Relaxed structures from a DFT study of GaMe3 adsorbed on amorphous Si2N2O with 1.7 NH2, 3.4 OH and 3.4 NH per nm²

They can include metastable forms and reference structures, such as a clean host or a free molecule. Learned potentials proposed many of the starting structures, and made any amorphous part.

A slab (C3GaH33N38O18Si35), relaxed in r2SCAN+rVV10 with the first 43 atoms held:
128
Lattice="10.922 0 0 0.0679 10.7905 0 0 0 33" pbc="T T F"
H 0.708 9.594 5
H 10.115 7.177 5.79
N 0.896 10.101 5.853
H 7.609 5.787 5.981
H 4.85 7.588 6.139
H 3.106 3.447 6.18
H 0.412 4.178 6.151
H 6.426 8.573 6.28
H 3.903 5.499 6.486
H 7.761 3.693 6.649
O 9.733 1.228 6.785
H 4.053 0.94 6.923
N 7.094 8.241 6.956
Si 10.594 10.637 6.956
N 2.712 3.195 7.079
Si 4.576 6.609 7.206
Si 7.427 6.565 7.23
Si 10.137 7.73 7.165
N 9.49 9.339 7.226
N 7.232 0.273 7.261
Si 1.631 9.395 7.302
H 3.095 9.39 7.338
N 7.762 3.068 7.436
Si 1.142 3.917 7.402
H 6.286 0.528 7.525
Si 8.35 1.5 7.583
N 0.922 7.84 7.628
Si 3.59 1.934 7.909
Si 7.85 9.495 7.861
N 6.018 6.035 8.082
N 8.939 6.819 8.06
N 0.775 10.541 8.269
N 3.588 7.161 8.469
O 0.424 2.97 8.571
N 1.164 5.246 8.554
Si 1.85 6.815 8.665
O 4.874 2.335 8.835
O 2.588 1.441 9.069
Si 8.107 3.356 9.133
N 8.503 1.684 9.304
N 9.365 4.446 9.44
Si 9.002 6.091 9.548
Si 0.161 4.258 9.594
Si 1.451 0.447 9.61
N 7.653 9.661 9.623
Si 6.158 5.467 9.727
N 6.687 3.83 9.954
Si 3.833 7.19 10.186
Si 7.767 0.541 10.265
Si 5.566 2.568 10.292
O 10.332 6.615 10.292
N 2.099 7.265 10.344
O 2.439 10.04 10.271
N 7.523 6.312 10.374
O 4.8 5.909 10.501
N 0.423 1.044 10.89
N 6.272 1.117 10.989
O 4.388 8.399 11.125
Si 1.789 8.787 11.064
N 0.119 9.117 11.089
O 4.592 3.387 11.28
N 0.421 4.023 11.321
Si 7.958 9.216 11.342
Si 10.418 7.643 11.558
N 8.792 10.735 11.554
Si 10.461 10.626 11.707
Si 0.834 2.42 11.867
Si 8 6.409 12.008
N 8.818 7.911 11.984
N 2.458 2.235 12.299
Si 5.934 0.195 12.486
N 6.648 9.336 12.472
Si 3.674 3.39 12.583
Si 3.964 8.998 12.639
Si 10.752 5.074 12.706
N 8.985 5.158 12.749
N 0.365 6.742 12.699
N 2.293 8.694 12.711
N 4.318 10.695 12.752
O 3.16 4.833 13.091
N 6.835 6.423 13.229
O 10.915 2.161 13.267
O 10.716 10.498 13.339
Si 3.254 1.147 13.401
O 6.597 1.032 13.737
Si 6.382 8.039 13.676
Si 1.366 7.683 13.775
N 4.368 2.446 13.857
O 6.756 3.757 13.918
N 4.731 8.181 13.905
Si 7.709 5.064 13.959
N 0.601 4.583 14.161
Si 0.351 0.906 14.258
Si 5.996 2.392 14.415
H 4.171 7.479 14.385
N 2.039 0.703 14.505
Si 2.244 5.022 14.462
H 10.807 9.138 14.491
H 0.327 3.695 14.553
N 2.344 6.691 14.782
O 0.474 8.479 14.886
O 7.192 8.26 15.119
H 2.276 0.088 15.276
H 3.315 3.368 15.447
H 7.684 7.454 15.389
N 8.286 5.453 15.52
H 9.291 5.555 15.606
H 4.805 10.516 15.643
O 10.623 1.053 15.715
O 2.833 4.168 15.71
H 8.059 0.12 15.836
H 2.2 6.929 15.758
H 9.736 0.73 15.937
N 6.221 2.304 16.094
H 7.921 4.963 16.326
H 6.172 1.403 16.544
H 4.083 9.207 16.58
C 4.836 9.998 16.604
H 5.817 3.014 16.686
C 8.202 10.449 16.828
H 9.107 9.839 16.886
Ga 6.637 9.242 16.96
H 4.552 10.708 17.387
H 8.19 0.443 17.584
H 6.056 6.857 17.741
H 7.758 7.206 18.098
C 6.75 7.628 18.088
H 6.483 7.859 19.122

A slab (C3GaH33N38O18Si35), relaxed in r2SCAN+rVV10 with the first 43 atoms held:
128
Lattice="10.922 0 0 0.0679 10.7905 0 0 0 33" pbc="T T F"
H 0.708 9.594 5
H 10.115 7.177 5.79
N 0.896 10.101 5.853
H 7.609 5.787 5.981
H 4.85 7.588 6.139
H 3.106 3.447 6.18
H 0.412 4.178 6.151
H 6.426 8.573 6.28
H 3.903 5.499 6.486
H 7.761 3.693 6.649
O 9.733 1.228 6.785
H 4.053 0.94 6.923
N 7.094 8.241 6.956
Si 10.594 10.637 6.956
N 2.712 3.195 7.079
Si 4.576 6.609 7.206
Si 7.427 6.565 7.23
Si 10.137 7.73 7.165
N 9.49 9.339 7.226
N 7.232 0.273 7.261
Si 1.631 9.395 7.302
H 3.095 9.39 7.338
N 7.762 3.068 7.436
Si 1.142 3.917 7.402
H 6.286 0.528 7.525
Si 8.35 1.5 7.583
N 0.922 7.84 7.628
Si 3.59 1.934 7.909
Si 7.85 9.495 7.861
N 6.018 6.035 8.082
N 8.939 6.819 8.06
N 0.775 10.541 8.269
N 3.588 7.161 8.469
O 0.424 2.97 8.571
N 1.164 5.246 8.554
Si 1.85 6.815 8.665
O 4.874 2.335 8.835
O 2.588 1.441 9.069
Si 8.107 3.356 9.133
N 8.503 1.684 9.304
N 9.365 4.446 9.44
Si 9.002 6.091 9.548
Si 0.161 4.258 9.594
Si 1.46 0.438 9.607
N 7.653 9.656 9.61
Si 6.164 5.468 9.732
N 6.686 3.829 9.955
Si 3.833 7.174 10.187
Si 7.764 0.536 10.251
Si 5.566 2.565 10.29
O 10.341 6.602 10.287
N 2.103 7.254 10.347
O 2.457 10.036 10.268
N 7.522 6.314 10.401
O 4.797 5.889 10.501
N 0.433 1.039 10.881
N 6.262 1.103 10.96
O 4.387 8.375 11.134
Si 1.814 8.782 11.066
N 0.143 9.108 11.06
O 4.598 3.354 11.307
N 0.431 4.011 11.319
Si 7.963 9.213 11.319
Si 10.437 7.641 11.542
N 8.8 10.731 11.529
Si 10.467 10.61 11.671
Si 0.838 2.407 11.867
Si 8.018 6.433 12.041
N 8.841 7.925 11.968
N 2.454 2.215 12.333
Si 5.924 0.177 12.447
N 6.636 9.333 12.412
Si 3.68 3.36 12.612
N 8.993 5.143 12.723
Si 10.758 5.07 12.691
N 0.368 6.738 12.696
N 2.311 8.675 12.719
Si 3.989 8.966 12.659
N 4.314 10.675 12.763
O 3.174 4.804 13.118
O 10.907 2.137 13.265
O 10.727 10.458 13.295
Si 3.245 1.115 13.426
N 6.945 6.479 13.364
O 6.612 1.02 13.676
Si 6.462 8.136 13.734
O 6.715 3.751 13.796
Si 1.375 7.668 13.778
N 4.364 2.41 13.896
Si 7.725 5.013 13.933
N 4.781 8.18 13.932
Si 0.328 0.857 14.229
N 0.589 4.571 14.151
Si 6.022 2.374 14.356
H 4.267 7.428 14.383
N 2.012 0.667 14.526
H 0.349 3.65 14.487
Si 2.234 5.001 14.474
H 10.764 9.074 14.513
N 2.342 6.668 14.78
O 0.491 8.469 14.895
O 7.353 8.718 14.965
H 2.279 10.754 15.23
H 3.342 3.374 15.463
N 8.379 4.923 15.551
H 9.346 5.242 15.592
H 9.545 0.737 15.652
O 10.485 0.94 15.65
O 2.764 4.11 15.719
H 5.349 5.678 15.654
H 7.548 8.157 15.726
H 2.262 6.922 15.758
H 8.361 3.954 15.872
N 6.421 2.294 16.01
H 6.367 1.403 16.48
H 5.298 7.218 16.506
H 6.152 3.038 16.639
C 5.551 6.161 16.616
H 9.288 7.655 16.643
H 4.841 5.73 17.327
Ga 7.407 5.89 17.28
C 8.642 7.44 17.501
H 8.126 8.367 17.767
H 9.312 7.209 18.332
H 8.614 3.92 18.473
H 6.868 3.709 18.642
C 7.669 4.452 18.616
H 7.712 4.901 19.612

A slab (C3GaH33N38O18Si35), relaxed in r2SCAN+rVV10 with the first 43 atoms held:
128
Lattice="10.922 0 0 0.0679 10.7905 0 0 0 33" pbc="T T F"
H 0.708 9.594 5
H 10.115 7.177 5.79
N 0.896 10.101 5.853
H 7.609 5.787 5.981
H 4.85 7.588 6.139
H 3.106 3.447 6.18
H 0.412 4.178 6.151
H 6.426 8.573 6.28
H 3.903 5.499 6.486
H 7.761 3.693 6.649
O 9.733 1.228 6.785
H 4.053 0.94 6.923
N 7.094 8.241 6.956
Si 10.594 10.637 6.956
N 2.712 3.195 7.079
Si 4.576 6.609 7.206
Si 7.427 6.565 7.23
Si 10.137 7.73 7.165
N 9.49 9.339 7.226
N 7.232 0.273 7.261
Si 1.631 9.395 7.302
H 3.095 9.39 7.338
N 7.762 3.068 7.436
Si 1.142 3.917 7.402
H 6.286 0.528 7.525
Si 8.35 1.5 7.583
N 0.922 7.84 7.628
Si 3.59 1.934 7.909
Si 7.85 9.495 7.861
N 6.018 6.035 8.082
N 8.939 6.819 8.06
N 0.775 10.541 8.269
N 3.588 7.161 8.469
O 0.424 2.97 8.571
N 1.164 5.246 8.554
Si 1.85 6.815 8.665
O 4.874 2.335 8.835
O 2.588 1.441 9.069
Si 8.107 3.356 9.133
N 8.503 1.684 9.304
N 9.365 4.446 9.44
Si 9.002 6.091 9.548
Si 0.161 4.258 9.594
Si 1.451 0.446 9.61
N 7.653 9.661 9.623
Si 6.158 5.467 9.727
N 6.687 3.83 9.954
Si 3.832 7.19 10.186
Si 7.767 0.541 10.265
Si 5.565 2.568 10.292
O 10.332 6.615 10.292
N 2.099 7.265 10.344
O 2.439 10.04 10.271
N 7.523 6.312 10.374
O 4.8 5.909 10.501
N 0.423 1.044 10.89
N 6.272 1.117 10.988
O 4.387 8.399 11.126
Si 1.79 8.787 11.064
N 0.12 9.117 11.089
O 4.593 3.386 11.282
N 0.421 4.023 11.321
Si 7.958 9.216 11.341
Si 10.418 7.643 11.557
N 8.792 10.735 11.553
Si 10.462 10.626 11.707
Si 0.835 2.42 11.868
Si 8 6.409 12.008
N 8.818 7.911 11.984
N 2.459 2.235 12.301
Si 5.934 0.194 12.485
N 6.647 9.336 12.47
Si 3.675 3.39 12.585
Si 3.963 8.998 12.64
Si 10.752 5.074 12.706
N 8.985 5.157 12.748
N 0.365 6.741 12.699
N 2.293 8.694 12.713
N 4.318 10.695 12.753
O 3.162 4.833 13.094
N 6.836 6.423 13.229
O 10.915 2.161 13.267
O 10.716 10.498 13.339
Si 3.255 1.147 13.403
O 6.598 1.031 13.736
Si 6.383 8.039 13.674
Si 1.365 7.683 13.776
N 4.369 2.445 13.859
O 6.756 3.758 13.918
N 4.732 8.181 13.906
Si 7.71 5.064 13.958
N 0.6 4.583 14.161
Si 0.35 0.905 14.258
Si 5.998 2.392 14.414
H 4.173 7.476 14.385
N 2.038 0.703 14.506
Si 2.244 5.022 14.464
H 10.805 9.137 14.489
H 0.328 3.693 14.55
N 2.343 6.691 14.784
O 0.471 8.477 14.886
O 7.198 8.264 15.114
H 2.274 0.088 15.278
H 7.692 7.459 15.382
H 3.314 3.368 15.451
N 8.291 5.453 15.518
H 9.296 5.55 15.601
H 4.809 10.517 15.642
O 10.62 1.052 15.715
O 2.831 4.168 15.712
H 8.061 0.11 15.847
H 2.199 6.929 15.759
H 9.735 0.729 15.936
N 6.228 2.302 16.093
H 7.928 4.962 16.324
H 6.183 1.399 16.542
H 4.084 9.207 16.573
C 4.838 9.996 16.601
H 5.823 3.009 16.688
C 8.202 10.438 16.838
H 9.107 9.829 16.897
Ga 6.634 9.233 16.96
H 4.553 10.705 17.385
H 8.187 0.432 17.596
H 6.043 6.843 17.703
H 7.741 7.183 18.089
C 6.734 7.607 18.071
H 6.452 7.824 19.104

A slab (C3GaH33N38O18Si35), relaxed in r2SCAN+rVV10 with the first 43 atoms held:
128
Lattice="10.922 0 0 0.0679 10.7905 0 0 0 33" pbc="T T F"
H 0.708 9.594 5
H 10.115 7.177 5.79
N 0.896 10.101 5.853
H 7.609 5.787 5.981
H 4.85 7.588 6.139
H 3.106 3.447 6.18
H 0.412 4.178 6.151
H 6.426 8.573 6.28
H 3.903 5.499 6.486
H 7.761 3.693 6.649
O 9.733 1.228 6.785
H 4.053 0.94 6.923
N 7.094 8.241 6.956
Si 10.594 10.637 6.956
N 2.712 3.195 7.079
Si 4.576 6.609 7.206
Si 7.427 6.565 7.23
Si 10.137 7.73 7.165
N 9.49 9.339 7.226
N 7.232 0.273 7.261
Si 1.631 9.395 7.302
H 3.095 9.39 7.338
N 7.762 3.068 7.436
Si 1.142 3.917 7.402
H 6.286 0.528 7.525
Si 8.35 1.5 7.583
N 0.922 7.84 7.628
Si 3.59 1.934 7.909
Si 7.85 9.495 7.861
N 6.018 6.035 8.082
N 8.939 6.819 8.06
N 0.775 10.541 8.269
N 3.588 7.161 8.469
O 0.424 2.97 8.571
N 1.164 5.246 8.554
Si 1.85 6.815 8.665
O 4.874 2.335 8.835
O 2.588 1.441 9.069
Si 8.107 3.356 9.133
N 8.503 1.684 9.304
N 9.365 4.446 9.44
Si 9.002 6.091 9.548
Si 0.161 4.258 9.594
Si 1.451 0.446 9.61
N 7.653 9.661 9.623
Si 6.158 5.467 9.727
N 6.687 3.83 9.954
Si 3.832 7.19 10.186
Si 7.767 0.541 10.265
Si 5.566 2.568 10.292
O 10.332 6.615 10.292
N 2.099 7.265 10.344
O 2.439 10.04 10.271
N 7.523 6.312 10.374
O 4.8 5.909 10.501
N 0.423 1.044 10.89
N 6.272 1.117 10.988
O 4.387 8.398 11.126
Si 1.79 8.787 11.064
N 0.12 9.117 11.089
O 4.593 3.386 11.282
N 0.421 4.023 11.321
Si 7.958 9.216 11.341
Si 10.418 7.643 11.557
N 8.792 10.735 11.554
Si 10.462 10.626 11.707
Si 0.835 2.42 11.868
Si 8 6.409 12.008
N 8.819 7.911 11.984
N 2.459 2.235 12.301
Si 5.934 0.194 12.486
N 6.648 9.336 12.471
Si 3.675 3.39 12.585
Si 3.964 8.998 12.641
Si 10.752 5.074 12.706
N 8.985 5.157 12.748
N 0.365 6.741 12.699
N 2.293 8.694 12.713
N 4.318 10.695 12.752
O 3.162 4.833 13.094
N 6.836 6.423 13.229
O 10.916 2.162 13.267
O 10.716 10.499 13.34
Si 3.255 1.146 13.403
O 6.598 1.031 13.736
Si 6.383 8.039 13.675
Si 1.365 7.683 13.776
N 4.369 2.445 13.858
O 6.756 3.757 13.918
N 4.732 8.181 13.906
Si 7.71 5.064 13.959
N 0.601 4.583 14.161
Si 0.352 0.906 14.259
Si 5.998 2.391 14.415
H 4.174 7.477 14.386
N 2.04 0.703 14.506
Si 2.244 5.022 14.463
H 10.805 9.137 14.49
H 0.329 3.693 14.55
N 2.343 6.691 14.783
O 0.471 8.476 14.886
O 7.198 8.263 15.115
H 2.275 0.088 15.278
H 3.315 3.369 15.45
H 7.693 7.458 15.381
N 8.291 5.452 15.519
H 9.297 5.55 15.601
O 10.624 1.054 15.715
O 2.832 4.168 15.712
H 4.813 10.512 15.652
H 8.064 0.117 15.839
H 2.199 6.929 15.759
H 9.737 0.733 15.937
N 6.227 2.301 16.093
H 7.928 4.961 16.324
H 6.185 1.397 16.541
H 4.096 9.196 16.584
C 4.847 9.989 16.611
H 5.821 3.007 16.689
C 8.209 10.447 16.83
H 9.117 9.841 16.889
Ga 6.648 9.235 16.963
H 4.56 10.695 17.397
H 8.194 0.441 17.587
H 6.073 6.848 17.739
H 7.779 7.196 18.084
C 6.77 7.617 18.083
H 6.512 7.845 19.121

A slab (C3GaH33N38O18Si35), relaxed in r2SCAN+rVV10 with the first 43 atoms held:
128
Lattice="10.922 0 0 0.0679 10.7905 0 0 0 33" pbc="T T F"
H 0.708 9.594 5
H 10.115 7.177 5.79
N 0.896 10.101 5.853
H 7.609 5.787 5.981
H 4.85 7.588 6.139
H 3.106 3.447 6.18
H 0.412 4.178 6.151
H 6.426 8.573 6.28
H 3.903 5.499 6.486
H 7.761 3.693 6.649
O 9.733 1.228 6.785
H 4.053 0.94 6.923
N 7.094 8.241 6.956
Si 10.594 10.637 6.956
N 2.712 3.195 7.079
Si 4.576 6.609 7.206
Si 7.427 6.565 7.23
Si 10.137 7.73 7.165
N 9.49 9.339 7.226
N 7.232 0.273 7.261
Si 1.631 9.395 7.302
H 3.095 9.39 7.338
N 7.762 3.068 7.436
Si 1.142 3.917 7.402
H 6.286 0.528 7.525
Si 8.35 1.5 7.583
N 0.922 7.84 7.628
Si 3.59 1.934 7.909
Si 7.85 9.495 7.861
N 6.018 6.035 8.082
N 8.939 6.819 8.06
N 0.775 10.541 8.269
N 3.588 7.161 8.469
O 0.424 2.97 8.571
N 1.164 5.246 8.554
Si 1.85 6.815 8.665
O 4.874 2.335 8.835
O 2.588 1.441 9.069
Si 8.107 3.356 9.133
N 8.503 1.684 9.304
N 9.365 4.446 9.44
Si 9.002 6.091 9.548
Si 0.161 4.258 9.594
Si 1.461 0.437 9.609
N 7.644 9.665 9.613
Si 6.161 5.463 9.725
N 6.685 3.826 9.956
Si 3.833 7.172 10.197
Si 7.758 0.544 10.258
Si 5.561 2.567 10.293
O 10.342 6.613 10.271
N 2.107 7.264 10.348
O 2.461 10.037 10.28
N 7.517 6.316 10.376
O 4.794 5.883 10.495
N 0.429 1.038 10.878
N 6.259 1.111 10.982
Si 1.811 8.785 11.079
N 0.14 9.11 11.072
O 4.393 8.332 11.209
O 4.58 3.357 11.295
N 0.423 4.007 11.316
Si 7.96 9.222 11.319
Si 10.426 7.639 11.536
N 8.798 10.736 11.534
Si 10.466 10.616 11.677
Si 0.832 2.405 11.87
Si 7.997 6.428 12.012
N 8.826 7.923 11.954
N 2.45 2.2 12.334
N 6.638 9.352 12.429
Si 5.93 0.2 12.484
Si 3.669 3.357 12.603
Si 10.738 5.066 12.687
N 8.977 5.165 12.714
N 0.367 6.724 12.668
N 2.3 8.681 12.741
Si 3.974 8.974 12.707
N 4.322 10.668 12.823
O 3.152 4.801 13.099
O 10.897 2.138 13.26
N 6.865 6.469 13.275
O 10.73 10.47 13.3
Si 3.239 1.125 13.453
O 6.609 1.05 13.718
Si 6.492 8.116 13.697
O 6.701 3.781 13.761
Si 1.337 7.656 13.771
N 4.359 2.422 13.893
Si 7.71 5.042 13.936
N 4.78 8.19 14.041
N 0.576 4.563 14.139
Si 0.322 0.872 14.239
H 4.359 7.268 14.185
Si 6.018 2.426 14.371
H 10.694 9.061 14.436
H 0.282 3.687 14.54
Si 2.213 4.997 14.458
N 2.004 0.689 14.552
N 2.318 6.661 14.752
O 0.379 8.426 14.841
O 7.475 8.594 14.906
H 2.215 0.044 15.308
H 3.326 3.378 15.456
N 8.304 5.137 15.515
H 9.247 5.474 15.65
H 7.701 7.923 15.559
H 9.526 0.855 15.66
O 10.483 0.96 15.661
O 2.784 4.14 15.712
H 2.306 6.944 15.726
N 6.383 2.479 16.034
H 6.318 10.392 16.022
H 8.082 4.396 16.165
H 4.62 0.292 16.272
H 4.782 6.007 16.289
Ga 4.518 8.557 16.448
H 6.066 3.297 16.539
H 1.881 9.116 16.454
H 6.195 1.65 16.583
H 6.38 6.673 16.649
C 5.395 10.31 16.591
C 5.313 6.791 16.839
C 2.653 8.735 17.121
H 2.266 7.803 17.546
H 5.609 10.493 17.65
H 5.148 6.588 17.902
H 2.736 9.442 17.953

The free adsorbate (C3GaH9), relaxed in r2SCAN+rVV10:
13
C3GaH9
Ga 0.002 -0.004 -0.002
C 0.163 -1.718 0.936
H -0.129 -2.531 0.266
H -0.52 -1.757 1.787
H 1.174 -1.919 1.29
C 1.599 1.067 -0.379
H 2.398 0.446 -0.789
H 1.98 1.489 0.555
H 1.407 1.891 -1.066
C -1.761 0.647 -0.559
H -1.785 0.785 -1.643
H -2.574 -0.023 -0.279
H -1.955 1.628 -0.118
